Relaxed structures: Cr(110) on TiO2-ended BaTiO3(001) (cubic perovskite structure)

The metal film is strained to fit the substrate, and the learned potential PET-MAD placed it. DFT then relaxed the substrate's upper half and the film's two nearest planes, with the rest of the film rigid.

The substrate's slab alone (9 Ba, 27 O and 9 Ti atoms), relaxed in r2SCAN+rVV10:
45
Lattice="3.9824 3.9824 0 -7.9648 3.9824 0 0 0 28.9987" pbc="T T F"
Ba 0.006 0.007 5.522
O -1.995 1.987 5.5
O 1.987 1.987 5.5
Ba -3.976 3.989 5.522
Ba 0.006 3.989 5.522
O -1.995 5.97 5.5
Ti -1.978 2.006 7.387
O -0.008 1.987 7.413
Ti 2.004 2.006 7.387
O -5.978 3.974 7.413
O -1.995 3.974 7.413
O 1.987 3.974 7.413
O -3.99 5.969 7.413
Ti -1.978 5.988 7.387
O -0.008 5.969 7.413
Ba 0 0 9.457
O -1.991 1.991 9.457
O 1.991 1.991 9.457
Ba -3.982 3.982 9.457
Ba 0 3.982 9.457
O -1.991 5.974 9.457
Ti -1.933 1.929 11.407
O -4.026 2.018 11.434
O -0.046 2.018 11.434
O -5.999 4.03 11.436
O -2.016 4.029 11.437
O 1.966 4.03 11.436
Ti -5.916 5.911 11.411
Ti -1.932 5.911 11.411
O -4.027 6.001 11.435
O 1.988 2.015 13.443
O -1.99 5.998 13.445
O -1.995 2.014 13.451
Ba -3.989 3.97 13.521
Ba -0.008 3.968 13.519
Ba -3.989 7.949 13.521
Ti -2.071 1.914 15.321
Ti 1.907 1.918 15.319
Ti -2.072 5.9 15.321
O 0.087 2.05 15.448
O -5.92 4.086 15.445
O -1.939 4.087 15.447
O 2.041 4.078 15.445
O -3.891 6.036 15.446
O -3.887 2.05 15.459

The substrate's slab alone (9 Ba, 27 O and 9 Ti atoms), relaxed in r2SCAN+rVV10:
45
Lattice="3.9824 3.9824 0 -7.9648 3.9824 0 0 0 28.9987" pbc="T T F"
Ba 0.006 0.007 5.522
O -1.995 1.987 5.5
O 1.987 1.987 5.5
Ba -3.976 3.989 5.522
Ba 0.006 3.989 5.522
O -1.995 5.97 5.5
Ti -1.978 2.006 7.387
O -0.008 1.987 7.413
Ti 2.004 2.006 7.387
O -5.978 3.974 7.413
O -1.995 3.974 7.413
O 1.987 3.974 7.413
O -3.99 5.969 7.413
Ti -1.978 5.988 7.387
O -0.008 5.969 7.413
Ba 0 0 9.457
O -1.991 1.991 9.457
O 1.991 1.991 9.457
Ba -3.982 3.982 9.457
Ba 0 3.982 9.457
O -1.991 5.974 9.457
Ti -1.984 1.983 11.404
O -0.005 1.992 11.428
O -5.976 3.987 11.428
O -1.993 3.987 11.428
O 1.989 3.987 11.428
Ti -5.966 5.966 11.404
O -3.988 5.975 11.428
Ti -1.984 5.966 11.404
O -0.005 5.975 11.428
O -2.004 2.003 13.434
O 1.979 2.003 13.434
O -2.004 5.985 13.434
Ba -3.972 3.971 13.506
Ba 0.011 3.971 13.506
Ba -3.972 7.953 13.506
Ti -1.914 1.913 15.31
Ti -5.897 5.895 15.31
Ti -1.914 5.895 15.31
O -4.082 2.05 15.436
O -0.1 2.05 15.436
O -6.034 4.081 15.436
O -2.052 4.081 15.436
O 1.931 4.081 15.436
O -4.082 6.033 15.436

The strained film alone (32 Cr atoms), relaxed in r2SCAN+rVV10:
32
Lattice="3.9824 3.9824 0 -7.9648 3.9824 0 0 0 28.9987" pbc="T T F"
Cr 0.142 1.801 17.726
Cr -2.347 2.299 17.726
Cr -4.836 2.797 17.726
Cr 2.133 3.793 17.726
Cr -0.356 4.29 17.726
Cr -2.845 4.788 17.726
Cr -5.334 5.286 17.726
Cr -3.342 7.277 17.726
Cr -0.854 0.806 19.817
Cr 1.137 2.797 19.817
Cr -1.352 3.295 19.817
Cr -3.841 3.793 19.817
Cr -6.33 4.29 19.817
Cr 0.64 5.286 19.817
Cr -1.849 5.784 19.817
Cr -4.338 6.282 19.817
Cr 0.142 1.801 21.908
Cr -2.347 2.299 21.908
Cr -4.836 2.797 21.908
Cr 2.133 3.793 21.908
Cr -0.356 4.29 21.908
Cr -2.845 4.788 21.908
Cr -5.334 5.286 21.908
Cr -3.343 7.277 21.908
Cr -0.854 0.806 23.991
Cr 1.137 2.797 23.991
Cr -1.352 3.295 23.991
Cr -3.841 3.793 23.991
Cr -6.33 4.29 23.991
Cr 0.64 5.286 23.991
Cr -1.849 5.784 23.991
Cr -4.338 6.282 23.991
